Relaxed structures from a DFT study of EtOH adsorbed on bare NiSi(010), in the setting Pnma, whose b is the shortest axis

They can include metastable forms and reference structures, such as a clean host or a free molecule. Learned potentials proposed many of the starting structures, and made any amorphous part.

A slab (C2H6Ni40OSi40), relaxed in r2SCAN+rVV10 with the first 32 atoms held:
89
Lattice="10.1792 0 0 0 11.0949 0 0 0 28" pbc="T T F"
Si 4.181 0.468 5
Si 9.271 0.468 5
Si 1.636 2.305 5
Si 6.726 2.305 5
Ni 5.048 3.819 5
Ni 10.138 3.819 5
Ni 2.503 4.502 5
Ni 7.593 4.502 5
Si 4.181 6.016 5
Si 9.271 6.016 5
Si 1.636 7.853 5
Si 6.726 7.853 5
Ni 5.048 9.367 5
Ni 10.138 9.367 5
Ni 2.503 10.049 5
Ni 7.593 10.049 5
Ni 2.586 1.046 6.674
Ni 7.676 1.046 6.674
Ni 0.041 1.728 6.674
Ni 5.131 1.728 6.674
Si 3.453 3.242 6.674
Si 8.543 3.242 6.674
Si 0.908 5.079 6.674
Si 5.998 5.079 6.674
Ni 2.586 6.593 6.674
Ni 7.676 6.593 6.674
Ni 0.041 7.276 6.674
Ni 5.131 7.276 6.674
Si 3.453 8.79 6.674
Si 8.543 8.79 6.674
Si 0.908 10.627 6.674
Si 5.998 10.627 6.674
Si 4.183 5.859 8.21
Si 9.267 5.867 8.204
Si 1.638 8.017 8.201
Si 6.725 8.005 8.207
Ni 7.559 4.409 8.347
Ni 5.019 9.454 8.344
Si 4.179 0.555 8.415
Si 9.257 0.566 8.433
Si 1.614 2.216 8.399
Si 6.709 2.205 8.422
Ni 5.03 3.727 8.371
Ni 10.116 3.731 8.386
Ni 2.475 4.401 8.386
Ni 10.105 9.462 8.352
Ni 2.487 10.14 8.36
Ni 7.572 10.137 8.38
Ni 2.591 6.628 9.646
Ni 7.675 6.61 9.655
Ni 0.04 7.275 9.65
Ni 5.131 7.256 9.655
Si 0.876 5.186 9.908
Si 5.977 5.152 9.924
Si 3.448 8.737 9.928
Si 8.518 8.72 9.927
Ni 2.551 1.075 10.155
Ni 7.623 1.086 10.239
Ni 5.089 1.663 10.239
Si 3.483 3.281 10.182
Si 8.559 3.298 10.159
Si 0.949 10.543 10.166
Si 5.985 10.545 10.177
Ni 0.002 1.669 10.266
Ni 2.457 4.916 11.482
Ni 7.568 4.915 11.521
Ni 10.103 8.945 11.538
Si 9.222 0.028 11.637
Si 1.579 2.727 11.619
Si 6.672 2.741 11.645
Ni 4.973 4.17 11.606
Ni 10.062 4.177 11.585
Si 4.256 6.395 11.596
Si 9.359 6.407 11.605
Si 1.737 7.481 11.604
Si 6.831 7.477 11.601
Ni 5.01 8.911 11.563
Ni 2.442 9.699 11.616
Ni 7.511 9.712 11.596
Si 4.159 0.015 11.726
H 2.672 1.163 13.009
O 2.072 1.945 13.22
H 3.321 3.458 13.918
C 2.615 2.739 14.345
H 0.956 4.101 14.4
H 3.15 2.02 14.965
C 1.475 3.405 15.062
H 0.763 2.67 15.438
H 1.871 3.975 15.904

A slab (C2H6Ni40OSi40), relaxed in r2SCAN+rVV10 with the first 32 atoms held:
89
Lattice="10.1792 0 0 0 11.0949 0 0 0 28" pbc="T T F"
Si 4.181 0.468 5
Si 9.271 0.468 5
Si 1.636 2.305 5
Si 6.726 2.305 5
Ni 5.048 3.819 5
Ni 10.138 3.819 5
Ni 2.503 4.502 5
Ni 7.593 4.502 5
Si 4.181 6.016 5
Si 9.271 6.016 5
Si 1.636 7.853 5
Si 6.726 7.853 5
Ni 5.048 9.367 5
Ni 10.138 9.367 5
Ni 2.503 10.049 5
Ni 7.593 10.049 5
Ni 2.586 1.046 6.674
Ni 7.676 1.046 6.674
Ni 0.041 1.728 6.674
Ni 5.131 1.728 6.674
Si 3.453 3.242 6.674
Si 8.543 3.242 6.674
Si 0.908 5.079 6.674
Si 5.998 5.079 6.674
Ni 2.586 6.593 6.674
Ni 7.676 6.593 6.674
Ni 0.041 7.276 6.674
Ni 5.131 7.276 6.674
Si 3.453 8.79 6.674
Si 8.543 8.79 6.674
Si 0.908 10.627 6.674
Si 5.998 10.627 6.674
Si 4.183 5.859 8.21
Si 9.267 5.867 8.204
Si 1.638 8.016 8.202
Si 6.725 8.005 8.208
Ni 7.559 4.41 8.346
Ni 5.019 9.453 8.342
Si 4.178 0.556 8.417
Si 9.257 0.564 8.431
Si 1.615 2.214 8.402
Si 6.707 2.206 8.422
Ni 5.029 3.728 8.372
Ni 10.117 3.731 8.386
Ni 2.476 4.401 8.387
Ni 10.105 9.461 8.352
Ni 2.487 10.141 8.362
Ni 7.572 10.136 8.379
Ni 2.591 6.627 9.648
Ni 7.675 6.61 9.657
Ni 0.04 7.274 9.652
Ni 5.132 7.256 9.656
Si 0.876 5.185 9.908
Si 5.977 5.152 9.925
Si 3.448 8.736 9.928
Si 8.519 8.72 9.927
Ni 2.55 1.076 10.167
Ni 7.624 1.085 10.234
Ni 5.089 1.664 10.24
Si 3.482 3.283 10.184
Si 8.561 3.298 10.156
Si 0.946 10.545 10.166
Si 5.987 10.544 10.175
Ni 0.002 1.669 10.26
Ni 2.453 4.916 11.487
Ni 7.568 4.912 11.521
Ni 10.103 8.947 11.539
Si 9.221 0.029 11.638
Si 1.58 2.722 11.624
Si 6.677 2.739 11.639
Ni 4.974 4.17 11.608
Ni 10.063 4.172 11.584
Si 4.253 6.395 11.595
Si 9.361 6.402 11.606
Si 1.736 7.481 11.604
Si 6.832 7.478 11.602
Ni 5.01 8.911 11.564
Ni 2.441 9.699 11.615
Ni 7.511 9.712 11.597
Si 4.157 0.015 11.72
H 2.659 1.166 13.092
O 2.029 1.934 13.227
H 4.098 3.6 13.912
H 1.657 3.569 14.381
C 2.252 2.661 14.49
H 4.304 2.035 14.727
C 3.711 2.951 14.704
H 1.821 2.032 15.268
H 3.837 3.468 15.657

A slab (C2H6Ni40OSi40), relaxed in r2SCAN+rVV10 with the first 32 atoms held:
89
Lattice="10.1792 0 0 0 11.0949 0 0 0 28" pbc="T T F"
Si 4.181 0.468 5
Si 9.271 0.468 5
Si 1.636 2.305 5
Si 6.726 2.305 5
Ni 5.048 3.819 5
Ni 10.138 3.819 5
Ni 2.503 4.502 5
Ni 7.593 4.502 5
Si 4.181 6.016 5
Si 9.271 6.016 5
Si 1.636 7.853 5
Si 6.726 7.853 5
Ni 5.048 9.367 5
Ni 10.138 9.367 5
Ni 2.503 10.049 5
Ni 7.593 10.049 5
Ni 2.586 1.046 6.674
Ni 7.676 1.046 6.674
Ni 0.041 1.728 6.674
Ni 5.131 1.728 6.674
Si 3.453 3.242 6.674
Si 8.543 3.242 6.674
Si 0.908 5.079 6.674
Si 5.998 5.079 6.674
Ni 2.586 6.593 6.674
Ni 7.676 6.593 6.674
Ni 0.041 7.276 6.674
Ni 5.131 7.276 6.674
Si 3.453 8.79 6.674
Si 8.543 8.79 6.674
Si 0.908 10.627 6.674
Si 5.998 10.627 6.674
Si 4.179 5.864 8.208
Si 9.273 5.852 8.202
Si 1.639 8.009 8.21
Si 6.722 8.002 8.204
Ni 2.474 4.415 8.344
Ni 5.014 9.46 8.346
Si 4.164 0.569 8.422
Si 9.249 0.557 8.399
Si 1.634 2.22 8.415
Si 6.712 2.209 8.431
Ni 5.026 3.733 8.381
Ni 10.122 3.729 8.36
Ni 7.56 4.407 8.351
Ni 10.11 9.467 8.387
Ni 2.485 10.141 8.371
Ni 7.572 10.138 8.386
Ni 0.046 7.24 9.648
Ni 2.587 6.613 9.657
Ni 7.675 6.594 9.651
Ni 5.13 7.259 9.657
Si 0.903 5.131 9.929
Si 5.974 5.149 9.927
Si 3.433 8.718 9.925
Si 8.511 8.683 9.908
Ni 2.545 1.109 10.236
Ni 0.006 1.7 10.157
Ni 5.077 1.688 10.238
Si 3.436 3.321 10.179
Si 8.583 3.324 10.165
Si 0.939 10.587 10.183
Si 6.013 10.571 10.158
Ni 7.635 1.105 10.261
Ni 7.559 4.922 11.537
Ni 5.024 8.956 11.522
Ni 10.091 8.954 11.483
Si 4.127 0.034 11.646
Si 9.214 0.053 11.615
Si 6.677 2.745 11.635
Ni 4.965 4.155 11.594
Ni 10.077 4.168 11.615
Ni 2.463 4.954 11.565
Si 4.285 6.389 11.6
Si 9.372 6.387 11.604
Si 1.711 7.475 11.598
Si 6.815 7.464 11.604
Ni 2.429 9.698 11.607
Ni 7.518 9.695 11.584
Si 1.612 2.751 11.735
H 0.176 1.562 13.041
O 9.694 0.823 13.221
H 0.539 10.294 14.022
C 10.077 0.004 14.391
H 8.27 9.938 14.369
H 0.474 0.674 15.03
C 8.827 10.588 15.049
H 8.184 0.314 15.364
H 9.101 9.998 15.926

A slab (C2H6Ni40OSi40), relaxed in r2SCAN+rVV10 with the first 32 atoms held:
89
Lattice="10.1792 0 0 0 11.0949 0 0 0 28" pbc="T T F"
Si 4.181 0.468 5
Si 9.271 0.468 5
Si 1.636 2.305 5
Si 6.726 2.305 5
Ni 5.048 3.819 5
Ni 10.138 3.819 5
Ni 2.503 4.502 5
Ni 7.593 4.502 5
Si 4.181 6.016 5
Si 9.271 6.016 5
Si 1.636 7.853 5
Si 6.726 7.853 5
Ni 5.048 9.367 5
Ni 10.138 9.367 5
Ni 2.503 10.049 5
Ni 7.593 10.049 5
Ni 2.586 1.046 6.674
Ni 7.676 1.046 6.674
Ni 0.041 1.728 6.674
Ni 5.131 1.728 6.674
Si 3.453 3.242 6.674
Si 8.543 3.242 6.674
Si 0.908 5.079 6.674
Si 5.998 5.079 6.674
Ni 2.586 6.593 6.674
Ni 7.676 6.593 6.674
Ni 0.041 7.276 6.674
Ni 5.131 7.276 6.674
Si 3.453 8.79 6.674
Si 8.543 8.79 6.674
Si 0.908 10.627 6.674
Si 5.998 10.627 6.674
Si 4.183 5.859 8.21
Si 9.267 5.868 8.204
Si 1.637 8.017 8.202
Si 6.725 8.005 8.207
Ni 7.56 4.41 8.346
Ni 5.019 9.454 8.343
Si 4.179 0.555 8.416
Si 9.258 0.567 8.434
Si 1.613 2.216 8.399
Si 6.709 2.206 8.423
Ni 5.03 3.727 8.372
Ni 10.116 3.731 8.387
Ni 2.475 4.401 8.386
Ni 10.105 9.462 8.351
Ni 2.487 10.14 8.362
Ni 7.573 10.137 8.378
Ni 2.59 6.627 9.646
Ni 7.676 6.611 9.656
Ni 0.04 7.275 9.652
Ni 5.132 7.255 9.656
Si 0.874 5.186 9.909
Si 5.979 5.151 9.923
Si 3.447 8.734 9.927
Si 8.519 8.723 9.928
Ni 2.549 1.076 10.157
Ni 7.626 1.088 10.239
Ni 5.088 1.663 10.242
Si 3.481 3.283 10.184
Si 8.559 3.301 10.159
Si 0.945 10.544 10.166
Si 5.995 10.544 10.173
Ni 0.003 1.67 10.27
Ni 2.454 4.919 11.488
Ni 7.566 4.917 11.523
Ni 10.103 8.945 11.541
Si 9.223 0.029 11.644
Si 1.576 2.737 11.623
Si 6.676 2.742 11.647
Ni 4.974 4.168 11.605
Ni 10.058 4.183 11.588
Si 4.258 6.393 11.597
Si 9.356 6.412 11.607
Si 1.738 7.484 11.602
Si 6.833 7.477 11.603
Ni 5.012 8.91 11.561
Ni 2.441 9.701 11.615
Ni 7.513 9.71 11.601
Si 4.161 0.008 11.709
H 2.546 1.085 12.996
O 2.059 1.935 13.222
H 3.812 2.857 13.865
C 2.81 2.668 14.262
H 2.283 3.617 14.357
H 3.323 0.896 15.367
C 2.819 1.851 15.524
H 1.806 1.666 15.878
H 3.365 2.397 16.295

A slab (C2H6Ni40OSi40), relaxed in r2SCAN+rVV10 with the first 32 atoms held:
89
Lattice="10.1792 0 0 0 11.0949 0 0 0 28" pbc="T T F"
Si 4.181 0.468 5
Si 9.271 0.468 5
Si 1.636 2.305 5
Si 6.726 2.305 5
Ni 5.048 3.819 5
Ni 10.138 3.819 5
Ni 2.503 4.502 5
Ni 7.593 4.502 5
Si 4.181 6.016 5
Si 9.271 6.016 5
Si 1.636 7.853 5
Si 6.726 7.853 5
Ni 5.048 9.367 5
Ni 10.138 9.367 5
Ni 2.503 10.049 5
Ni 7.593 10.049 5
Ni 2.586 1.046 6.674
Ni 7.676 1.046 6.674
Ni 0.041 1.728 6.674
Ni 5.131 1.728 6.674
Si 3.453 3.242 6.674
Si 8.543 3.242 6.674
Si 0.908 5.079 6.674
Si 5.998 5.079 6.674
Ni 2.586 6.593 6.674
Ni 7.676 6.593 6.674
Ni 0.041 7.276 6.674
Ni 5.131 7.276 6.674
Si 3.453 8.79 6.674
Si 8.543 8.79 6.674
Si 0.908 10.627 6.674
Si 5.998 10.627 6.674
Si 4.184 5.861 8.202
Si 9.271 5.861 8.205
Si 1.637 8.01 8.206
Si 6.717 8.011 8.209
Ni 2.472 4.414 8.339
Si 4.158 0.564 8.415
Si 9.268 0.561 8.423
Si 1.621 2.212 8.416
Si 6.716 2.212 8.418
Ni 5.033 3.732 8.374
Ni 10.118 3.732 8.366
Ni 7.565 4.411 8.357
Ni 5.005 9.467 8.382
Ni 10.113 9.459 8.36
Ni 2.482 10.136 8.367
Ni 7.58 10.14 8.354
Ni 2.584 6.606 9.64
Ni 7.676 6.614 9.654
Ni 0.041 7.252 9.652
Ni 5.109 7.269 9.656
Si 0.892 5.143 9.925
Si 5.973 5.165 9.92
Si 8.518 8.72 9.915
Si 3.373 8.729 9.985
Ni 2.545 1.109 10.229
Ni 7.648 1.098 10.23
Ni 0.013 1.668 10.24
Ni 5.087 1.685 10.22
Si 3.468 3.33 10.157
Si 8.588 3.313 10.168
Si 0.981 10.52 10.2
Si 6.076 10.55 10.157
Ni 2.468 4.944 11.548
Ni 7.557 4.926 11.526
Ni 10.087 8.921 11.526
Ni 5.035 8.956 11.508
Si 4.14 11.088 11.539
Si 9.23 0.027 11.647
Si 6.686 2.748 11.619
Ni 4.976 4.162 11.593
Ni 10.069 4.176 11.617
Si 4.29 6.387 11.604
Si 9.355 6.399 11.606
Si 1.692 7.406 11.581
Si 6.822 7.465 11.609
Ni 7.534 9.684 11.624
Si 1.598 2.753 11.657
Ni 2.423 9.64 11.781
H 0.982 10.718 13.49
O 1.871 10.369 13.673
H 3.591 8.429 14.28
H 1.111 8.621 14.511
C 1.771 9.45 14.791
C 3.154 8.962 15.127
H 3.808 9.796 15.384
H 1.324 9.993 15.628
H 3.108 8.278 15.976

A slab (C2H6Ni40OSi40), relaxed in rev-vdW-DF2 with the first 32 atoms held:
89
Lattice="10.2708 0 0 0 11.1947 0 0 0 28.252" pbc="T T F"
Si 4.219 0.472 5.045
Si 9.354 0.472 5.045
Si 1.651 2.326 5.045
Si 6.787 2.326 5.045
Ni 5.093 3.853 5.045
Ni 10.229 3.853 5.045
Ni 2.526 4.543 5.045
Ni 7.661 4.543 5.045
Si 4.219 6.07 5.045
Si 9.354 6.07 5.045
Si 1.651 7.924 5.045
Si 6.787 7.924 5.045
Ni 5.093 9.451 5.045
Ni 10.229 9.451 5.045
Ni 2.526 10.139 5.045
Ni 7.661 10.139 5.045
Ni 2.609 1.055 6.734
Ni 7.745 1.055 6.734
Ni 0.041 1.744 6.734
Ni 5.177 1.744 6.734
Si 3.484 3.271 6.734
Si 8.62 3.271 6.734
Si 0.916 5.125 6.734
Si 6.052 5.125 6.734
Ni 2.609 6.652 6.734
Ni 7.745 6.652 6.734
Ni 0.041 7.341 6.734
Ni 5.177 7.341 6.734
Si 3.484 8.869 6.734
Si 8.62 8.869 6.734
Si 0.916 10.723 6.734
Si 6.052 10.723 6.734
Si 4.203 0.496 8.434
Si 9.339 0.505 8.448
Si 1.62 2.293 8.433
Si 6.763 2.298 8.428
Ni 5.079 3.823 8.411
Ni 10.215 3.829 8.433
Ni 7.642 4.518 8.399
Si 4.204 6.023 8.378
Si 9.333 6.037 8.37
Si 1.634 7.975 8.369
Si 6.769 7.968 8.37
Ni 5.078 9.474 8.408
Ni 10.211 9.485 8.415
Ni 2.512 10.169 8.418
Ni 7.648 10.166 8.414
Ni 2.509 4.503 8.457
Ni 2.606 6.688 9.992
Ni 7.737 6.672 9.984
Ni 5.179 7.314 9.999
Ni 0.027 7.353 9.994
Ni 2.592 1.074 10.15
Si 8.614 3.279 10.128
Si 6.061 5.138 10.066
Si 0.886 5.203 10.052
Si 3.504 8.851 10.068
Si 8.612 8.861 10.07
Si 6.067 10.695 10.142
Ni 7.721 1.079 10.152
Ni 0.014 1.708 10.212
Ni 5.174 1.701 10.164
Si 3.531 3.253 10.158
Si 0.935 10.701 10.158
Ni 10.151 4.001 11.63
Ni 7.636 4.638 11.638
Ni 2.484 4.664 11.556
Ni 5.084 9.32 11.643
Si 1.602 2.562 11.675
Ni 5.066 3.948 11.67
Si 4.247 6.096 11.719
Si 1.68 7.909 11.719
Si 6.842 7.863 11.741
Ni 10.184 9.357 11.656
Ni 2.507 10.042 11.662
Ni 7.608 10.034 11.676
Si 4.257 0.254 11.756
Si 9.313 0.294 11.757
Si 6.787 2.493 11.768
Si 9.353 6.163 11.759
H 2.641 1.034 13.184
O 1.937 1.753 13.338
H 2.829 3.425 14.225
H 0.329 3.635 14.433
C 2.207 2.573 14.545
C 0.891 3.006 15.14
H 2.787 1.923 15.214
H 0.273 2.138 15.411
H 1.083 3.601 16.045

A slab (C2H6Ni40OSi40), relaxed in vdW-DF2 with the first 32 atoms held:
89
Lattice="10.5823 0 0 0 11.5342 0 0 0 29.1088" pbc="T T F"
Si 4.347 0.486 5.198
Si 9.638 0.486 5.198
Si 1.701 2.396 5.198
Si 6.992 2.396 5.198
Ni 5.248 3.97 5.198
Ni 10.54 3.97 5.198
Ni 2.602 4.68 5.198
Ni 7.894 4.68 5.198
Si 4.347 6.254 5.198
Si 9.638 6.254 5.198
Si 1.701 8.164 5.198
Si 6.992 8.164 5.198
Ni 5.248 9.738 5.198
Ni 10.54 9.738 5.198
Ni 2.602 10.447 5.198
Ni 7.894 10.447 5.198
Ni 2.688 1.087 6.938
Ni 7.98 1.087 6.938
Ni 0.043 1.796 6.938
Ni 5.334 1.796 6.938
Si 3.59 3.37 6.938
Si 8.881 3.37 6.938
Si 0.944 5.28 6.938
Si 6.236 5.28 6.938
Ni 2.688 6.854 6.938
Ni 7.98 6.854 6.938
Ni 0.043 7.564 6.938
Ni 5.334 7.564 6.938
Si 3.59 9.138 6.938
Si 8.881 9.138 6.938
Si 0.944 11.048 6.938
Si 6.236 11.048 6.938
Si 1.655 2.403 8.645
Si 6.958 2.407 8.646
Ni 7.893 4.646 8.649
Si 4.313 6.217 8.639
Si 9.598 6.234 8.636
Si 1.666 8.201 8.633
Si 6.956 8.197 8.633
Si 4.317 0.472 8.653
Si 9.612 0.48 8.671
Ni 5.253 3.986 8.652
Ni 10.542 3.993 8.675
Ni 2.606 4.628 8.713
Ni 5.251 9.772 8.661
Ni 10.543 9.779 8.666
Ni 2.607 10.43 8.665
Ni 7.898 10.428 8.662
Ni 7.947 6.908 10.34
Ni 0.004 7.547 10.348
Ni 5.307 7.502 10.35
Ni 2.654 1.136 10.391
Ni 7.944 1.137 10.392
Ni 5.321 1.731 10.399
Si 3.658 3.307 10.428
Si 8.88 3.324 10.391
Si 6.263 5.319 10.379
Si 0.922 5.384 10.361
Ni 2.658 6.916 10.351
Si 3.622 9.088 10.377
Si 8.893 9.105 10.383
Si 0.973 11.078 10.421
Si 6.257 11.08 10.412
Ni 10.579 1.728 10.468
Ni 2.57 4.715 11.827
Ni 5.247 4.018 11.943
Ni 10.473 4.065 11.887
Ni 7.88 4.676 11.917
Ni 5.245 9.705 11.911
Ni 10.507 9.748 11.934
Ni 2.605 10.394 11.924
Ni 7.857 10.387 11.94
Si 1.637 2.612 11.959
Si 4.376 0.305 12.082
Si 9.574 0.342 12.099
Si 6.985 2.526 12.104
Si 4.337 6.155 12.052
Si 9.604 6.207 12.096
Si 6.997 8.23 12.064
Si 1.686 8.275 12.055
H 2.688 1.124 13.625
O 1.938 1.777 13.71
H 2.562 3.506 14.737
H 0.045 3.41 14.826
C 2.04 2.583 14.988
C 0.64 2.821 15.527
H 0.128 1.876 15.717
H 2.654 1.978 15.655
H 0.712 3.377 16.465
